Relaxed structures: AgSbO3/AgNbO3 on SrTiO3(001)

Each layer is strained to the substrate's lattice, and an alloy is one ordered cell. In a superlattice, the layers' middles were held while the interfaces relaxed.

A superlattice of the two layers (Ag24Nb11O72Sb13), relaxed in r2SCAN:
120
Lattice="5.524 0 0 0 5.524 0 0 0.1056 47.0857" pbc="T T T"
Nb 5.52 0.007 0.014
Sb 2.761 2.772 0.018
O 3.959 1.223 0.279
O 4.315 3.98 0.274
O 0.303 0.054 1.976
Ag 5.512 2.707 1.99
O 2.428 2.836 1.975
Ag 2.755 5.492 2
O 3.942 1.185 3.744
O 4.358 3.943 3.748
Nb 2.763 2.769 3.948
Nb 0.007 5.529 3.951
O 1.172 1.597 4.169
O 1.602 4.364 4.171
Ag 2.766 0.055 5.926
O 3.044 2.709 5.917
Ag 5.522 2.815 5.924
O 5.239 5.47 5.926
O 1.154 1.606 7.698
O 1.608 4.368 7.698
Nb 2.762 2.762 7.897
Nb 0 5.524 7.897
O 3.916 1.156 8.097
O 4.37 3.918 8.097
O 0.277 0.057 9.871
Ag 0.002 2.713 9.871
O 2.485 2.819 9.871
Ag 2.76 5.475 9.871
O 3.916 1.156 11.646
O 4.37 3.918 11.646
Nb 2.762 2.762 11.846
Nb 0 5.524 11.846
O 1.154 1.606 12.045
O 1.608 4.368 12.045
Ag 2.764 0.049 13.82
O 3.039 2.705 13.82
Ag 5.522 2.811 13.82
O 5.247 5.467 13.82
O 1.156 1.605 15.588
O 1.606 4.367 15.589
Nb 2.761 2.763 15.795
Nb 0.001 5.525 15.794
O 3.921 1.164 15.996
O 4.365 3.926 15.997
O 0.29 0.059 17.769
Ag 0.001 2.714 17.762
O 2.471 2.819 17.768
Ag 2.763 5.474 17.762
O 3.942 1.187 19.506
O 4.342 3.951 19.504
Nb 2.768 2.761 19.737
Nb 0.004 5.525 19.737
O 1.185 1.578 19.934
O 1.575 4.338 19.934
Ag 2.762 0.072 21.669
O 3.1 2.708 21.715
Ag 0.001 2.836 21.67
O 5.185 5.468 21.715
O 1.147 1.615 23.358
O 1.614 4.376 23.358
Sb 2.762 2.769 23.666
Sb 0 5.531 23.665
O 3.909 1.152 23.942
O 4.376 3.914 23.944
Ag 0.002 2.771 25.613
O 2.337 2.775 25.616
O 0.424 5.537 25.616
Ag 2.76 5.533 25.613
O 4.361 1.62 27.266
O 3.925 4.382 27.266
Sb 2.762 2.784 27.569
Sb 5.523 5.546 27.569
O 1.597 1.187 27.87
O 1.164 3.949 27.87
O 3.192 2.793 29.522
Ag 5.522 2.793 29.521
Ag 2.763 5.555 29.521
O 5.094 5.555 29.522
O 1.168 1.634 31.17
O 1.594 4.396 31.17
Sb 2.762 2.803 31.474
Sb 0 5.565 31.474
O 3.93 1.209 31.779
O 4.356 3.971 31.779
Ag 0.002 2.811 33.426
O 2.331 2.811 33.426
O 0.431 5.573 33.426
Ag 2.76 5.573 33.426
O 4.356 1.65 35.072
O 3.93 4.412 35.072
Sb 2.762 2.819 35.377
Sb 0 5.581 35.377
O 1.594 1.226 35.682
O 1.168 3.988 35.682
O 3.193 2.827 37.329
Ag 5.522 2.827 37.329
Ag 2.764 5.589 37.329
O 5.093 5.589 37.329
O 1.165 1.669 38.979
O 1.598 4.431 38.98
Sb 2.763 2.834 39.283
Sb 0 5.596 39.281
O 3.926 1.236 39.585
O 4.361 3.998 39.585
Ag 0.003 2.844 41.237
O 2.336 2.841 41.237
O 0.428 5.603 41.235
Ag 2.763 5.605 41.238
O 4.367 1.692 42.894
O 3.916 4.453 42.9
Sb 2.763 2.847 43.192
Sb 0 5.61 43.184
O 1.612 1.241 43.495
O 1.156 4.002 43.493
O 5.173 0.111 45.129
O 3.177 2.875 45.146
Ag 0.009 2.846 45.172
Ag 2.782 5.605 45.166
O 1.213 1.676 46.871
O 1.559 4.434 46.868
